Relaxed structures from a DFT study of an N vacancy near the interface of Si3N4 on the polar faces of Al0.25Ga0.75N

They can include metastable forms and reference structures, such as a clean host or a free molecule. Learned potentials proposed many of the starting structures, and made any amorphous part.

A periodic cell (Al20Ga55H21N145Si50, charge -3), relaxed in r2SCAN:
291
Lattice="11.4786 0 0 -0.4415 11.4701 0 -0.3003 -0.2072 23.7841" pbc="T T T"
H 7.489 10.637 0.089
N -0.001 6.621 0.516
N 9.122 4.404 0.714
N 6.047 5.029 0.738
N 3.785 2.716 0.8
N 0.71 3.482 0.815
N 2.072 8.933 0.837
N 4.255 11.094 0.783
N 10.005 1.237 0.873
N 6.904 2.013 0.853
N 8.259 7.379 0.913
N 5.2 8.083 0.859
N 10.495 9.72 0.916
N 1.59 0.438 1.038
N 7.433 10.473 1.088
N 3.051 5.813 1.293
Ga 1.674 7.117 1.349
Ga 10.089 7.873 1.335
Al 0.307 1.665 1.422
Ga 8.648 2.506 1.372
Ga 5.612 3.213 1.435
Ga 2.48 3.993 1.432
Ga 10.907 4.831 1.394
Al 4.811 6.315 1.397
Ga 6.48 0.305 1.475
Ga 3.317 0.907 1.473
Ga 7.804 5.582 1.453
Ga 6.957 8.673 1.507
Ga 3.857 9.355 1.51
Al 0.781 10.214 1.471
Al 9.188 10.992 1.531
N 0.311 1.755 3.333
N 10.924 4.842 3.311
Al 3.032 5.847 3.311
N 4.854 6.386 3.318
N 10.075 7.84 3.302
N 6.475 0.229 3.425
N 3.455 0.985 3.42
N 8.703 2.55 3.378
N 5.585 3.364 3.39
N 2.509 4.04 3.398
N 7.78 5.569 3.381
N 1.675 7.145 3.364
N 6.925 8.643 3.422
N 3.857 9.336 3.425
N 0.831 10.073 3.373
N 9.189 10.921 3.396
Ga 1.643 0.455 3.955
Ga 10.042 1.267 4.006
Ga 6.918 2.049 3.999
Ga 0.745 3.513 4.021
Ga 9.156 4.318 4.002
Al 6.04 5.095 4.011
Ga -0.07 6.595 4.016
Ga 8.294 7.367 3.982
Al 5.206 8.121 4.029
Al 2.111 8.853 4.044
Ga 10.525 9.632 3.996
Ga 7.399 10.445 4.031
Ga 3.836 2.791 4.061
Ga 4.293 11.163 4.078
N 1.658 0.438 5.93
N 0.62 3.445 5.933
N 9.197 4.341 5.949
N 6.019 5.11 5.884
N -0.028 6.551 5.948
N 8.326 7.383 5.922
N 5.261 8.267 5.877
N 2.151 8.811 5.925
N 10.519 9.645 5.937
N 10.027 1.22 5.952
N 6.906 1.999 5.962
N 3.786 2.831 5.986
N 7.393 10.498 5.971
N 4.311 11.164 6.024
Ga 8.71 2.525 6.529
Ga 2.377 4.255 6.542
Al 10.969 4.798 6.538
Ga 7.797 5.594 6.508
Ga 4.543 6.456 6.456
Al 1.872 6.896 6.498
Ga 10.124 7.852 6.542
Ga 6.987 8.677 6.528
Al 3.879 9.36 6.531
Al 6.497 0.237 6.56
Ga 3.398 1.018 6.589
Ga 0.328 1.695 6.586
Ga 5.571 3.33 6.558
Ga 0.834 10.105 6.57
Ga 9.183 10.915 6.566
N 10.98 4.778 8.442
N 7.809 5.561 8.449
N 1.736 7.068 8.406
N 3.923 9.325 8.427
N 6.517 0.216 8.464
N 8.735 2.504 8.479
N 5.603 3.293 8.523
N 4.826 6.322 8.52
N 10.107 7.894 8.492
N 6.949 8.626 8.475
N 9.202 10.903 8.523
N 3.405 0.995 8.558
N 0.398 1.677 8.568
N 2.586 3.969 8.574
N 0.847 10.176 8.551
Ga 9.184 4.32 9.024
Ga -0.026 6.586 9.022
Ga 8.313 7.356 9.025
Al 5.221 8.079 9.032
Ga 10.068 1.23 9.117
Ga 6.954 2.007 9.09
Al 3.875 2.749 9.126
Al 6.086 5.047 9.051
Ga 3.031 5.783 9.098
Ga 2.159 8.827 9.099
Ga 7.415 10.407 9.091
Ga 4.289 11.127 9.071
Al 1.707 0.442 9.189
Ga 0.831 3.499 9.154
Ga 10.556 9.678 9.191
N 8.351 7.374 10.938
N 5.224 8.094 10.927
N 3.909 2.747 11.033
N 9.192 4.316 10.952
N 6.137 4.993 10.956
N -0.011 6.633 10.957
N 4.258 11.041 11.02
N 1.689 0.448 11.125
N 10.061 1.291 11.064
N 7.035 1.971 11.065
N 2.973 5.833 11.06
N 2.191 8.787 11.076
N 7.431 10.406 11.052
N 0.809 3.483 11.17
N 10.563 9.746 11.219
Ga 10.965 4.86 11.525
Ga 4.791 6.275 11.54
Ga 6.465 0.159 11.586
Al 8.777 2.581 11.559
Ga 5.676 3.225 11.628
Ga 7.862 5.615 11.591
Ga 10.108 7.89 11.603
Ga 6.992 8.594 11.564
Al 3.933 9.258 11.608
Ga 3.484 0.96 11.729
Al 0.342 1.699 11.666
Al 1.679 7.056 11.671
Ga 2.608 4.051 11.779
Ga 9.132 11.017 11.751
Ga 0.959 10.096 11.851
H 0.193 1.508 13.241
H 3.788 1.127 13.311
N 6.104 -0.014 13.419
N 8.917 2.955 13.36
N 5.042 6.115 13.438
N 10.8 5.189 13.457
N 8.088 5.769 13.513
N 1.412 7.128 13.549
N 10.013 7.804 13.499
N 7.009 8.287 13.455
N 4.092 8.672 13.554
N 5.604 3.14 13.715
N 2.985 4.285 13.651
N 9.025 -0.016 13.774
N 1.659 9.802 13.764
H 6.581 3.381 13.92
H -0.002 4.525 13.864
Si 9.155 4.557 13.937
H 4.278 9.611 13.947
Si 8.416 7.413 14.014
Si 5.522 7.616 14.04
Si -0.195 6.827 14.116
Si 4.593 4.661 14.184
H 0.497 2.67 14.268
Si 2.422 8.31 14.303
H 9.345 10.964 14.309
Si 5.612 1.332 14.429
Si 8.847 1.714 14.516
Si 6.971 11.173 14.477
N 0.604 3.388 14.998
Si 0.97 10.579 15.039
N 7.279 1.378 15.119
Si 2.222 3.907 15.118
N 1.595 0.786 15.275
N 10.734 10.606 15.372
N 10.149 1.83 15.64
N 9.227 4.294 15.605
N 3.43 2.747 15.685
N 8.484 7.848 15.721
N 4.685 0.464 15.763
N 5.714 7.661 15.751
N 6.616 10.18 15.792
N 4.767 4.855 15.905
N -0.354 6.779 15.864
Si -0.061 0.777 15.971
Si 10.655 3.436 16.014
N 2.834 8.022 15.996
Si 3.054 1.184 16.099
H 9.085 5.094 16.208
N 2.003 5.249 16.256
Si 7.058 8.592 16.308
Si 9.834 7.572 16.748
Si 4.396 7.937 16.745
N 1.301 10.002 16.686
Si 4.63 3.359 16.788
Si 5.293 10.871 16.787
H 6.514 2.061 16.913
Si 3.512 5.4 17.033
Si 0.541 5.746 17.003
Si -0.369 10.187 17.033
N -0.357 4.22 17.438
Si 2.515 9.166 17.432
N 4.247 9.583 17.361
N 5.785 2.395 17.545
N -0.15 0.309 17.645
N 2.577 1.382 17.724
H 6.857 6.022 17.667
N 10.322 8.922 17.744
N 9.432 6.426 17.943
N 4.107 6.703 17.944
N 6.823 0.125 18.041
N 3.615 4.015 18.022
N 7.076 8.779 18.015
H 1.987 0.674 18.136
H 8.658 2.222 18.239
N 0.633 6.75 18.436
N 9.585 2.237 18.647
Si 7.955 5.99 18.646
Si 2.808 2.736 18.738
Si 7.376 10.386 18.758
Si 10.076 3.88 18.856
Si 10.386 0.771 19.042
Si 5.866 1.309 19.025
N 8.398 4.45 19.224
Si 10.599 6.505 19.239
N 2.123 8.859 19.169
N 9 10.719 19.243
Si 10.12 9.342 19.459
Si 6.531 8.135 19.58
Si 4.311 6.277 19.673
N 5.034 -0.154 19.842
N 4.063 2.178 19.788
N 1.566 3.121 19.823
Si 1.628 7.286 19.784
N 10.99 4.943 19.904
N 5.457 4.893 20.021
N 2.609 5.902 20.135
N 7.514 6.855 20.083
N 4.92 7.914 20.125
N 6.487 2.469 20.247
N 9.908 7.798 20.153
N 6.694 9.738 20.212
N 2.23 0.332 20.29
Si 7.166 4.038 20.316
N -0.032 9.954 20.407
Si 1.708 10.09 20.407
N 11.126 1.115 20.475
Si 1.21 4.669 20.477
Si 3.837 0.686 20.631
Si 4.96 3.341 20.593
Si 1.168 1.627 20.746
Si 4.778 9.691 20.682
H -0.369 10.883 20.755
Si 8.71 7.339 21.32
N 0.699 7.35 21.396
H 0.15 8.21 21.369
N 3.1 9.845 21.54
Si 7.231 10.004 21.863
N 7.341 4.326 22.052
N 4.47 3.619 22.221
N 0.8 4.788 22.191
N 9.551 5.983 22.183
N 8.155 8.633 22.233
N 8.347 0.109 22.25
H 7.57 0.772 22.325
N 4.095 0.929 22.309
N 1.657 2.251 22.326
N 5.481 10.046 22.297
N 10.09 2.989 22.442
H 5.411 6.112 22.377
Si -0.177 6.191 22.472
Si 9.977 0.857 22.742
Si 8.971 4.326 22.709
Si 0.299 3.255 22.843
Si 5.748 4.725 22.767
Si 4.02 10.797 22.814
Si 3.37 2.375 22.859
H 4.944 8.008 23.629
H 1.838 8.752 23.599
H 7.92 7.351 23.681
H 10.144 9.61 23.677

A periodic cell (Al20Ga55H21N145Si50, charge -2, net moment 1 μB), relaxed in r2SCAN:
291
Lattice="11.4786 0 0 -0.4415 11.4701 0 -0.3003 -0.2072 23.7841" pbc="T T T"
H 7.267 10.355 0.016
N 10.197 1.206 0.47
N 0.031 6.638 0.506
N 9.167 4.416 0.675
N 6.984 1.992 0.778
N 3.829 2.729 0.835
N 0.751 3.532 0.834
N 6.091 5.031 0.759
N 2.133 8.929 0.797
N 10.566 9.691 0.817
N 4.305 11.097 0.779
N 1.64 0.429 0.923
N 3.107 5.821 0.873
N 8.306 7.378 0.91
N 5.245 8.062 0.885
N 7.469 10.439 1.001
Ga 8.73 2.51 1.264
Ga 1.793 7.071 1.316
Ga 10.144 7.867 1.34
Al 9.253 10.975 1.324
Ga 6.536 0.293 1.446
Al 0.41 1.686 1.362
Ga 5.683 3.199 1.42
Ga 10.949 4.88 1.404
Al 4.757 6.287 1.432
Al 0.847 10.201 1.415
Ga 3.353 0.913 1.46
Ga 2.586 4.135 1.471
Ga 7.83 5.584 1.458
Ga 6.987 8.642 1.539
Ga 3.9 9.342 1.498
N 9.23 10.946 3.23
N 0.359 1.759 3.263
N 8.782 2.525 3.259
N 10.956 4.851 3.302
N 4.829 6.354 3.331
N 1.697 7.158 3.267
N 10.1 7.85 3.287
N 0.867 10.09 3.319
N 6.522 0.223 3.382
N 3.483 0.984 3.397
N 5.65 3.339 3.365
N 2.573 4.111 3.411
N 7.818 5.558 3.371
N 6.954 8.628 3.436
N 3.896 9.339 3.411
Ga 1.68 0.452 3.945
Ga 10.555 9.653 3.935
Ga 10.099 1.252 3.953
Ga 6.982 2.034 3.96
Ga 3.877 2.799 4.031
Ga 0.805 3.528 3.996
Ga 9.2 4.302 3.97
Al 6.066 5.085 3.989
Al 3.009 5.929 3.964
Ga -0.018 6.612 3.993
Ga 8.332 7.356 3.987
Al 5.217 8.096 4.032
Al 2.14 8.847 4.006
Ga 7.454 10.444 3.982
Ga 4.332 11.159 4.054
N 1.689 0.437 5.909
N 10.066 1.209 5.898
N 6.959 1.985 5.922
N 0.672 3.446 5.911
N 9.232 4.313 5.914
N 6.069 5.084 5.865
N -0.018 6.545 5.926
N 8.352 7.372 5.918
N 5.274 8.233 5.885
N 2.179 8.819 5.895
N 10.544 9.648 5.885
N 7.434 10.487 5.927
N 3.834 2.814 5.962
N 4.353 11.157 6
Al 1.919 6.856 6.409
Al 6.539 0.227 6.534
Ga 8.751 2.508 6.513
Ga 5.616 3.31 6.542
Al 11.002 4.789 6.514
Ga 7.839 5.575 6.495
Ga 4.591 6.395 6.466
Ga 10.153 7.852 6.52
Ga 7.006 8.667 6.511
Al 3.903 9.354 6.515
Ga 0.862 10.098 6.546
Ga 9.216 10.909 6.543
Ga 3.435 1.009 6.57
Ga 0.362 1.698 6.567
Ga 2.449 4.245 6.562
N 6.545 0.211 8.445
N 11.002 4.77 8.425
N 7.839 5.548 8.44
N 1.763 7.063 8.362
N 3.943 9.322 8.418
N 3.43 0.986 8.546
N 8.763 2.493 8.464
N 5.632 3.28 8.513
N 4.865 6.319 8.538
N 10.129 7.895 8.474
N 6.972 8.625 8.463
N 0.865 10.175 8.534
N 9.225 10.901 8.502
N 0.416 1.668 8.553
N 2.604 3.943 8.598
Ga 9.211 4.308 9.018
Al 6.115 5.037 9.049
Ga 0.004 6.584 8.994
Ga 8.335 7.351 9.008
Al 5.243 8.077 9.027
Ga 10.091 1.222 9.112
Ga 6.982 1.999 9.087
Al 3.903 2.738 9.125
Ga 3.051 5.776 9.063
Ga 2.174 8.817 9.078
Ga 7.44 10.402 9.08
Ga 4.314 11.12 9.053
Al 1.729 0.438 9.175
Ga 0.845 3.488 9.15
Ga 10.577 9.675 9.174
N -0.002 6.633 10.941
N 8.358 7.374 10.927
N 5.229 8.093 10.929
N 3.928 2.744 11.041
N 9.203 4.304 10.955
N 6.148 4.989 10.958
N 2.977 5.832 11.049
N 7.447 10.402 11.049
N 4.273 11.041 11.011
N 1.711 0.45 11.129
N 10.078 1.285 11.065
N 7.053 1.967 11.072
N 2.192 8.794 11.078
N 0.812 3.478 11.172
N 10.573 9.746 11.212
Ga 10.975 4.862 11.516
Ga 4.794 6.267 11.532
Ga 6.481 0.153 11.581
Al 8.796 2.571 11.576
Ga 5.695 3.227 11.639
Ga 7.873 5.613 11.575
Ga 10.115 7.889 11.588
Ga 6.996 8.59 11.558
Al 3.936 9.258 11.597
Ga 3.509 0.961 11.704
Al 0.356 1.696 11.672
Al 1.685 7.058 11.664
Ga 9.144 11.013 11.745
Ga 2.61 4.052 11.766
Ga 0.957 10.101 11.852
H 3.895 1.155 13.333
H 0.212 1.48 13.25
N 6.091 -0.042 13.411
N 8.944 2.941 13.389
N 10.794 5.201 13.455
N 8.079 5.769 13.501
N 5.008 6.105 13.45
N 1.397 7.147 13.549
N 9.997 7.817 13.493
N 6.983 8.278 13.455
N 4.058 8.684 13.561
N 5.576 3.146 13.729
N 2.95 4.265 13.659
N 9.012 -0.006 13.812
N 1.582 9.827 13.822
H -0.012 4.534 13.86
Si 9.149 4.562 13.929
H 4.267 9.622 13.944
H 6.543 3.381 13.973
Si 8.399 7.412 13.999
Si 5.49 7.61 14.035
Si -0.212 6.839 14.109
Si 4.554 4.651 14.199
H 0.435 2.641 14.287
Si 2.386 8.337 14.311
Si 5.531 1.309 14.385
H 9.311 10.969 14.356
Si 6.944 11.182 14.483
Si 8.813 1.714 14.562
N 0.547 3.373 15.005
N 7.223 1.379 15.118
Si 2.169 3.888 15.113
Si 0.893 10.595 15.11
N 1.516 0.798 15.378
N 10.667 10.638 15.536
N 9.197 4.317 15.601
N 3.359 2.724 15.71
N 8.465 7.858 15.713
N 4.636 0.437 15.767
N 10.076 1.828 15.772
N 5.687 7.648 15.754
N 6.583 10.174 15.792
N 4.702 4.828 15.939
N -0.385 6.791 15.868
Si 10.608 3.448 16.021
N 2.803 8.039 16.009
Si -0.114 0.802 16.129
Si 3.014 1.164 16.146
H 9.05 5.117 16.201
N 1.944 5.243 16.245
Si 7.032 8.585 16.29
Si 9.804 7.583 16.745
Si 4.368 7.921 16.745
Si 4.532 3.336 16.828
N 1.283 10.02 16.757
Si 5.259 10.857 16.772
H 6.399 2.039 16.896
Si 3.44 5.386 17.047
Si 0.494 5.746 16.999
Si -0.368 10.197 17.156
N 4.243 9.565 17.392
N 11.066 4.203 17.462
Si 2.507 9.157 17.451
N 5.689 2.353 17.567
H 6.81 6.043 17.681
N 2.585 1.343 17.793
N 10.297 8.914 17.795
N -0.153 0.314 17.862
N 9.395 6.433 17.939
N 4.051 6.693 17.949
N 6.847 0.117 18.029
N 3.489 3.997 18.048
N 7.08 8.764 18.007
H 2.023 0.611 18.2
N 0.602 6.742 18.437
H 8.746 2.131 18.486
Si 7.923 5.99 18.641
Si 7.364 10.357 18.733
Si 2.664 2.728 18.789
Si 10.054 3.883 18.9
Si 5.909 1.276 19.001
N 9.635 2.202 18.977
N 8.347 4.425 19.187
Si 10.564 6.509 19.222
N 2.102 8.844 19.19
Si 10.356 0.683 19.281
N 8.971 10.669 19.361
Si 10.103 9.294 19.497
Si 6.494 8.125 19.571
Si 4.269 6.273 19.671
N 4.97 -0.06 19.806
N 1.288 3.023 19.815
Si 1.599 7.262 19.792
N 10.922 4.973 19.923
N 3.803 2.303 19.977
N 5.419 4.9 20.006
N 2.56 5.855 20.123
N 7.49 6.859 20.093
N 4.886 7.922 20.123
N 6.392 2.477 20.219
N 9.892 7.768 20.166
N 6.631 9.754 20.172
Si 7.105 4.043 20.291
N 2.134 0.318 20.366
Si 1.714 10.063 20.436
Si 1.115 4.648 20.466
N -0.034 9.888 20.45
Si 4.887 3.371 20.608
Si 3.768 0.744 20.653
Si 4.774 9.742 20.659
Si 1.12 1.597 20.911
N 10.981 0.935 20.997
H -0.393 10.703 20.965
Si 8.687 7.367 21.318
N 0.697 7.362 21.4
H 0.16 8.229 21.363
N 3.134 9.883 21.529
Si 7.255 10.095 21.773
N 8.362 0.283 22.015
N 7.342 4.316 22.025
N 0.762 4.828 22.171
N 9.534 6.022 22.195
N 8.2 8.746 22.16
N 4.068 0.949 22.327
N 4.504 3.649 22.26
N 5.523 10.155 22.256
H 7.564 0.819 22.378
Si 9.802 1.258 22.392
N 1.665 2.304 22.389
N 10.103 3.037 22.373
H 5.475 6.134 22.379
Si -0.176 6.24 22.495
Si 8.949 4.402 22.691
Si 5.762 4.747 22.801
Si 4.047 10.84 22.822
Si 3.419 2.42 22.906
Si 0.367 3.354 22.902
H 4.972 7.924 23.649
H 1.922 8.738 23.562
H 10.22 9.462 23.577
H 7.949 7.319 23.683

A periodic cell (Al20Ga55H21N145Si50, charge -2, net moment 1 μB), relaxed in r2SCAN:
291
Lattice="11.4786 0 0 -0.4415 11.4701 0 -0.3003 -0.2072 23.7841" pbc="T T T"
H 7.307 10.456 0.042
N 0.013 6.631 0.515
N 10.069 1.241 0.72
N 9.149 4.404 0.684
N 6.075 5.03 0.742
N 6.934 2.007 0.82
N 3.804 2.718 0.805
N 0.721 3.5 0.816
N 2.094 8.934 0.822
N 4.277 11.096 0.775
N 8.275 7.378 0.908
N 5.22 8.081 0.855
N 10.517 9.713 0.861
N 1.601 0.439 0.969
N 7.435 10.455 1.042
Ga 8.691 2.487 1.324
N 3.068 5.816 1.289
Ga 1.695 7.122 1.349
Ga 10.102 7.879 1.338
Al 0.326 1.664 1.395
Ga 5.644 3.207 1.431
Ga 2.505 4 1.444
Ga 10.92 4.851 1.401
Al 4.829 6.314 1.402
Al 0.798 10.217 1.441
Al 9.203 11.004 1.419
Ga 6.501 0.306 1.466
Ga 3.324 0.903 1.459
Ga 7.828 5.577 1.454
Ga 6.971 8.66 1.529
Ga 3.876 9.355 1.502
N 0.327 1.751 3.302
N 8.731 2.541 3.33
N 10.938 4.846 3.307
Al 3.047 5.853 3.321
N 4.871 6.385 3.317
N 10.087 7.845 3.293
N 0.842 10.081 3.344
N 9.197 10.93 3.311
N 6.492 0.229 3.407
N 3.462 0.981 3.402
N 5.606 3.358 3.38
N 2.524 4.042 3.398
N 7.8 5.564 3.374
N 1.687 7.149 3.356
N 6.94 8.638 3.431
N 3.871 9.336 3.416
Ga 1.655 0.455 3.954
Ga 10.058 1.257 3.98
Ga 6.944 2.046 3.985
Ga 0.758 3.509 4.013
Ga 9.172 4.308 3.993
Al 6.057 5.091 4.008
Ga -0.057 6.601 4.015
Ga 8.311 7.361 3.987
Al 5.216 8.121 4.034
Al 2.121 8.86 4.034
Ga 10.529 9.648 3.966
Ga 7.423 10.449 4.011
Ga 3.853 2.786 4.054
Ga 4.307 11.164 4.068
N 1.668 0.44 5.921
N 10.038 1.217 5.926
N 6.923 1.999 5.945
N 0.63 3.445 5.922
N 9.207 4.334 5.936
N 6.031 5.108 5.879
N -0.02 6.552 5.944
N 8.336 7.381 5.921
N 5.267 8.266 5.878
N 2.158 8.816 5.915
N 10.526 9.65 5.912
N 3.799 2.829 5.977
N 7.408 10.498 5.952
N 4.323 11.166 6.012
Ga 8.724 2.52 6.524
Ga 2.388 4.253 6.541
Al 10.978 4.797 6.534
Ga 7.809 5.589 6.507
Ga 4.554 6.453 6.453
Al 1.876 6.903 6.496
Ga 10.133 7.858 6.535
Ga 6.996 8.679 6.523
Al 3.886 9.364 6.528
Al 6.511 0.238 6.551
Ga 3.409 1.019 6.585
Ga 0.335 1.695 6.58
Ga 5.585 3.327 6.553
Ga 0.839 10.107 6.563
Ga 9.193 10.916 6.559
N 10.985 4.779 8.438
N 7.816 5.559 8.447
N 1.742 7.073 8.404
N 3.926 9.328 8.425
N 6.525 0.217 8.457
N 8.744 2.502 8.473
N 5.612 3.291 8.518
N 4.829 6.323 8.514
N 10.113 7.898 8.485
N 6.954 8.628 8.47
N 0.851 10.18 8.545
N 9.209 10.906 8.516
N 3.411 0.996 8.554
N 0.403 1.678 8.562
N 2.591 3.97 8.573
Ga 9.19 4.317 9.025
Al 6.091 5.047 9.048
Ga -0.022 6.589 9.019
Ga 8.318 7.358 9.02
Al 5.225 8.08 9.029
Ga 10.074 1.231 9.118
Ga 6.963 2.007 9.09
Al 3.882 2.752 9.124
Ga 3.034 5.785 9.098
Ga 2.162 8.832 9.101
Ga 7.422 10.408 9.089
Ga 4.296 11.129 9.066
Al 1.713 0.445 9.187
Ga 0.835 3.499 9.152
Ga 10.562 9.681 9.188
N 8.352 7.378 10.935
N 5.222 8.093 10.927
N 3.913 2.751 11.035
N 9.193 4.312 10.957
N 6.136 4.997 10.954
N -0.011 6.636 10.955
N 4.262 11.044 11.018
N 1.698 0.452 11.131
N 10.066 1.291 11.067
N 7.039 1.973 11.07
N 2.972 5.835 11.062
N 2.188 8.795 11.084
N 7.436 10.407 11.052
N 0.809 3.484 11.169
N 10.566 9.749 11.219
Ga 10.966 4.862 11.523
Ga 4.79 6.273 11.545
Ga 6.47 0.159 11.584
Al 8.783 2.578 11.571
Ga 5.68 3.23 11.632
Ga 7.862 5.617 11.583
Ga 10.108 7.893 11.599
Ga 6.991 8.594 11.563
Al 3.933 9.261 11.606
Ga 3.495 0.965 11.719
Al 0.346 1.701 11.671
Al 1.678 7.061 11.673
Ga 2.606 4.053 11.779
Ga 9.135 11.018 11.752
Ga 0.955 10.103 11.859
H 0.201 1.497 13.248
H 3.849 1.146 13.321
N 6.099 -0.028 13.415
N 8.933 2.947 13.378
N 5.024 6.109 13.45
N 10.796 5.196 13.457
N 8.082 5.77 13.506
N 10.005 7.812 13.498
N 6.995 8.283 13.456
N 1.405 7.138 13.553
N 4.075 8.679 13.561
N 5.59 3.143 13.721
N 2.969 4.273 13.658
N 9.021 -0.01 13.797
N 1.617 9.816 13.799
H 6.563 3.38 13.944
H -0.008 4.53 13.863
Si 9.151 4.56 13.933
H 4.274 9.617 13.948
Si 8.408 7.413 14.006
Si 5.506 7.613 14.04
Si -0.203 6.834 14.113
Si 4.575 4.653 14.197
H 0.464 2.654 14.278
Si 2.404 8.325 14.31
H 9.329 10.967 14.337
Si 5.572 1.32 14.406
Si 8.831 1.714 14.544
Si 6.959 11.177 14.48
N 0.574 3.38 15.001
N 7.25 1.377 15.121
Si 2.195 3.894 15.116
Si 0.931 10.589 15.08
N 1.554 0.794 15.332
N 10.7 10.625 15.469
N 9.21 4.307 15.603
N 10.11 1.828 15.721
N 3.395 2.733 15.7
N 8.478 7.853 15.716
N 4.663 0.447 15.765
N 5.703 7.651 15.755
N 6.601 10.173 15.79
N 4.736 4.836 15.929
N -0.366 6.786 15.866
Si 10.631 3.446 16.014
N 2.822 8.031 16.006
Si -0.085 0.793 16.064
Si 3.037 1.171 16.124
H 9.069 5.109 16.204
N 1.974 5.245 16.25
Si 7.048 8.585 16.296
Si 9.823 7.579 16.745
Si 4.386 7.927 16.747
N 1.299 10.015 16.728
Si 4.576 3.343 16.816
Si 5.279 10.86 16.776
H 6.445 2.042 16.901
Si 3.475 5.392 17.041
Si 0.519 5.745 16.999
Si -0.36 10.194 17.105
N -0.389 4.214 17.448
Si 2.517 9.159 17.443
N 4.252 9.571 17.381
N 5.73 2.362 17.561
H 6.83 6.04 17.675
N -0.138 0.315 17.77
N 2.594 1.357 17.763
N 10.322 8.913 17.774
N 9.414 6.43 17.939
N 4.08 6.697 17.949
N 6.858 0.115 18.028
N 3.544 4.006 18.039
N 7.088 8.764 18.009
H 2.028 0.63 18.173
H 8.745 2.168 18.306
N 0.621 6.737 18.44
Si 7.939 5.992 18.64
Si 7.386 10.361 18.737
N 9.615 2.213 18.831
Si 2.719 2.735 18.764
Si 10.063 3.884 18.876
Si 5.921 1.279 19.005
Si 10.373 0.72 19.173
N 8.367 4.435 19.193
Si 10.582 6.504 19.226
N 2.119 8.842 19.182
N 8.998 10.682 19.302
Si 10.125 9.307 19.481
Si 6.52 8.127 19.575
Si 4.294 6.277 19.671
N 5.01 -0.086 19.812
N 1.374 3.06 19.789
Si 1.618 7.265 19.789
N 3.882 2.268 19.919
N 10.946 4.958 19.919
N 5.442 4.897 20.012
N 2.587 5.868 20.133
N 7.509 6.854 20.091
N 4.912 7.92 20.126
N 6.428 2.471 20.227
N 9.91 7.774 20.162
N 6.672 9.747 20.186
N 2.181 0.315 20.321
Si 7.131 4.038 20.29
N -0.019 9.9 20.443
Si 1.726 10.066 20.422
Si 1.151 4.649 20.466
Si 3.801 0.724 20.634
Si 4.916 3.361 20.598
Si 4.801 9.731 20.666
N 11.027 1 20.765
Si 1.138 1.599 20.819
H -0.366 10.776 20.872
Si 8.707 7.35 21.318
N 0.707 7.35 21.407
H 0.168 8.217 21.376
N 3.143 9.869 21.528
Si 7.284 10.069 21.801
N 7.347 4.31 22.029
N 8.434 0.209 22.07
N 4.491 3.644 22.245
N 0.783 4.801 22.186
N 9.547 5.991 22.192
N 8.202 8.698 22.19
H 7.645 0.824 22.293
N 4.087 0.939 22.311
N 1.669 2.277 22.339
N 5.535 10.133 22.27
N 10.106 2.986 22.391
H 5.46 6.121 22.376
Si 9.962 1.115 22.459
Si -0.175 6.212 22.483
Si 8.96 4.352 22.693
Si 5.769 4.731 22.777
Si 4.053 10.827 22.812
Si 3.403 2.396 22.868
Si 0.339 3.291 22.868
H 4.968 7.991 23.625
H 1.864 8.742 23.585
H 10.158 9.529 23.621
H 7.928 7.334 23.68
